Relaxed structures: V5Ru6Zn

Films of V5Ru6Zn with (010) faces were cut to different thicknesses. Each has the bulk's composition, and bare surfaces. Indices refer to the conventional cell of the ordered crystal (Cmmm). On the cubic axes of the simpler crystal in which V and Zn aren't told apart, (010) is of the type {110}. The in-plane lattice was held at the bulk's, and all atoms relaxed.

V5Ru6Zn (Cmmm), relaxed in PBEsol:
{"group": "Cmmm", "cell": {"a": 4.194, "b": 12.585, "c": 5.943}, "sites": [["Ru", "4l", 0, 0.5, 0.2477], ["Ru", "8n", 0, 0.1687, 0.2516], ["V", "2a", 0, 0, 0], ["V", "4i", 0, 0.3309, 0], ["V", "4j", 0, 0.3384, 0.5], ["Zn", "2d", 0, 0, 0.5]]}

V5Ru6Zn (Cmmm), relaxed in r2SCAN+SOC:
{"group": "Cmmm", "cell": {"a": 4.213, "b": 12.653, "c": 5.976}, "sites": [["Ru", "4l", 0, 0.5, 0.2475], ["Ru", "8n", 0, 0.1688, 0.2516], ["V", "2a", 0, 0, 0], ["V", "4i", 0, 0.3305, 0], ["V", "4j", 0, 0.3391, 0.5], ["Zn", "2d", 0, 0, 0.5]]}

The (010) surface of V5Ru6Zn (Cmmm), 6.3 Å film, relaxed in r2SCAN:
12
Lattice="5.9757 0 0 0 4.2129 0 0 0 17.2566" pbc="T T F"
V 0 0 6.457
V 2.988 0 6.621
Ru 1.447 2.106 6.593
Ru 4.529 2.106 6.593
Ru 1.446 0 8.628
Ru 4.529 0 8.628
V 0 2.106 8.628
Zn 2.988 2.106 8.628
V 2.988 0 10.636
Ru 1.447 2.106 10.663
Ru 4.529 2.106 10.663
V 0 0 10.8

The (010) surface of V5Ru6Zn (Cmmm), 6.3 Å film, relaxed in PBEsol:
12
Lattice="5.9433 0 0 0 4.1937 0 0 0 17.2566" pbc="T T F"
V 0 0 6.5
V 2.972 0 6.638
Ru 1.443 2.097 6.593
Ru 4.501 2.097 6.593
Ru 1.449 0 8.628
Ru 4.494 0 8.628
V 0 2.097 8.628
Zn 2.972 2.097 8.628
V 2.972 0 10.618
Ru 1.443 2.097 10.664
Ru 4.501 2.097 10.664
V 0 0 10.756

The (010) surface of V5Ru6Zn (Cmmm), 6.3 Å film, relaxed in r2SCAN+SOC:
12
Lattice="5.9758 0 0 0 4.2135 0 0 0 17.2566" pbc="T T F"
V 0 0 6.458
V 2.988 0 6.619
Ru 1.447 2.107 6.593
Ru 4.529 2.107 6.593
Ru 1.447 0 8.628
Ru 4.529 0 8.628
V 0 2.107 8.628
Zn 2.988 2.107 8.628
V 2.988 0 10.637
Ru 1.447 2.107 10.664
Ru 4.529 2.107 10.664
V 0 0 10.799

The (010) surface of V5Ru6Zn (Cmmm), 12.6 Å film, relaxed in r2SCAN:
24
Lattice="5.9757 0 0 0 4.2129 0 0 0 23.5491" pbc="T T F"
V 0 0 6.38
V 2.988 0 6.561
Ru 1.44 2.106 6.6
Ru 4.535 2.106 6.6
V 0 2.106 8.522
Ru 1.46 0 8.607
Ru 4.515 0 8.607
Zn 2.988 2.106 8.632
V 0 0 10.725
V 2.988 0 10.659
Ru 1.486 2.106 10.766
Ru 4.49 2.106 10.766
Ru 1.486 0 12.783
Ru 4.49 0 12.783
V 0 2.106 12.824
V 2.988 2.106 12.89
Zn 2.988 0 14.917
Ru 1.46 2.106 14.942
Ru 4.515 2.106 14.942
V 0 0 15.027
Ru 1.44 0 16.949
Ru 4.535 0 16.949
V 2.988 2.106 16.988
V 0 2.106 17.169

The (010) surface of V5Ru6Zn (Cmmm), 12.6 Å film, relaxed in PBEsol:
24
Lattice="5.9433 0 0 0 4.1937 0 0 0 23.5491" pbc="T T F"
V 0 0 6.429
V 2.972 0 6.591
Ru 1.438 2.097 6.617
Ru 4.505 2.097 6.617
V 0 2.097 8.544
Ru 1.454 0 8.619
Ru 4.489 0 8.619
Zn 2.972 2.097 8.646
V 0 0 10.731
V 2.972 0 10.669
Ru 1.48 2.097 10.768
Ru 4.464 2.097 10.768
Ru 1.48 0 12.781
Ru 4.464 0 12.781
V 0 2.097 12.818
V 2.972 2.097 12.88
Zn 2.972 0 14.903
Ru 1.454 2.097 14.93
Ru 4.489 2.097 14.93
V 0 0 15.005
Ru 1.438 0 16.932
Ru 4.505 0 16.932
V 2.972 2.097 16.959
V 0 2.097 17.12

The (010) surface of V5Ru6Zn (Cmmm), 12.6 Å film, relaxed in r2SCAN+SOC:
24
Lattice="5.9758 0 0 0 4.2135 0 0 0 23.5491" pbc="T T F"
V 0 0 6.381
V 2.988 0 6.561
Ru 1.441 2.107 6.598
Ru 4.535 2.107 6.598
V 0 2.107 8.522
Ru 1.46 0 8.607
Ru 4.516 0 8.607
Zn 2.988 2.107 8.631
V 0 0 10.725
V 2.988 0 10.66
Ru 1.486 2.107 10.765
Ru 4.49 2.107 10.765
Ru 1.486 0 12.784
Ru 4.49 0 12.784
V 0 2.107 12.824
V 2.988 2.107 12.889
Zn 2.988 0 14.918
Ru 1.46 2.107 14.943
Ru 4.516 2.107 14.943
V 0 0 15.027
Ru 1.441 0 16.951
Ru 4.535 0 16.951
V 2.988 2.107 16.988
V 0 2.107 17.168

The (010) surface of V5Ru6Zn (Cmmm), 18.9 Å film, relaxed in r2SCAN:
36
Lattice="5.9757 0 0 0 4.2129 0 0 0 29.8417" pbc="T T F"
V 0 0 6.359
V 2.988 0 6.545
Ru 1.438 2.106 6.584
Ru 4.538 2.106 6.584
V 0 2.106 8.505
Ru 1.462 0 8.596
Ru 4.514 0 8.596
Zn 2.988 2.106 8.611
V 2.988 0 10.619
V 0 0 10.723
Ru 1.489 2.106 10.755
Ru 4.486 2.106 10.755
Ru 1.498 0 12.787
Ru 4.477 0 12.787
V 0 2.106 12.8
V 2.988 2.106 12.862
V 0 0 14.921
Zn 2.988 0 14.921
Ru 1.479 2.106 14.921
Ru 4.497 2.106 14.921
V 0 2.106 17.042
V 2.988 2.106 16.98
Ru 1.498 0 17.055
Ru 4.477 0 17.055
V 0 0 19.119
Ru 1.489 2.106 19.086
Ru 4.486 2.106 19.086
V 2.988 0 19.222
Ru 1.462 0 21.246
Ru 4.514 0 21.246
Zn 2.988 2.106 21.231
V 0 2.106 21.337
V 2.988 0 23.296
Ru 1.438 2.106 23.257
Ru 4.538 2.106 23.257
V 0 0 23.483

The (010) surface of V5Ru6Zn (Cmmm), 18.9 Å film, relaxed in PBEsol:
36
Lattice="5.9433 0 0 0 4.1937 0 0 0 29.8417" pbc="T T F"
V 0 0 6.427
V 2.972 0 6.593
Ru 1.434 2.097 6.621
Ru 4.509 2.097 6.621
V 0 2.097 8.548
Ru 1.456 0 8.625
Ru 4.487 0 8.625
Zn 2.972 2.097 8.642
V 2.972 0 10.648
V 0 0 10.746
Ru 1.482 2.097 10.77
Ru 4.461 2.097 10.77
Ru 1.492 0 12.798
Ru 4.452 0 12.798
V 0 2.097 12.813
V 2.972 2.097 12.867
V 0 0 14.921
Zn 2.972 0 14.921
Ru 1.473 2.097 14.921
Ru 4.471 2.097 14.921
Ru 1.492 0 17.043
Ru 4.452 0 17.043
V 0 2.097 17.028
V 2.972 2.097 16.975
V 0 0 19.095
Ru 1.482 2.097 19.071
Ru 4.461 2.097 19.071
V 2.972 0 19.194
Ru 1.456 0 21.216
Ru 4.487 0 21.216
Zn 2.972 2.097 21.2
V 0 2.097 21.294
V 2.972 0 23.249
Ru 1.434 2.097 23.221
Ru 4.509 2.097 23.221
V 0 0 23.415

The (010) surface of V5Ru6Zn (Cmmm), 18.9 Å film, relaxed in r2SCAN+SOC:
36
Lattice="5.9758 0 0 0 4.2135 0 0 0 29.8417" pbc="T T F"
V 0 0 6.359
V 2.988 0 6.545
Ru 1.438 2.107 6.584
Ru 4.537 2.107 6.584
V 0 2.107 8.505
Ru 1.462 0 8.595
Ru 4.514 0 8.595
Zn 2.988 2.107 8.611
V 2.988 0 10.62
V 0 0 10.723
Ru 1.49 2.107 10.755
Ru 4.486 2.107 10.755
Ru 1.498 0 12.788
Ru 4.477 0 12.788
V 0 2.107 12.799
V 2.988 2.107 12.861
V 0 0 14.921
Zn 2.988 0 14.921
Ru 1.479 2.107 14.921
Ru 4.497 2.107 14.921
V 0 2.107 17.043
V 2.988 2.107 16.981
Ru 1.498 0 17.054
Ru 4.477 0 17.054
V 0 0 19.119
Ru 1.49 2.107 19.087
Ru 4.486 2.107 19.087
V 2.988 0 19.222
Ru 1.462 0 21.246
Ru 4.514 0 21.246
Zn 2.988 2.107 21.231
V 0 2.107 21.337
V 2.988 0 23.297
Ru 1.438 2.107 23.258
Ru 4.537 2.107 23.258
V 0 0 23.483
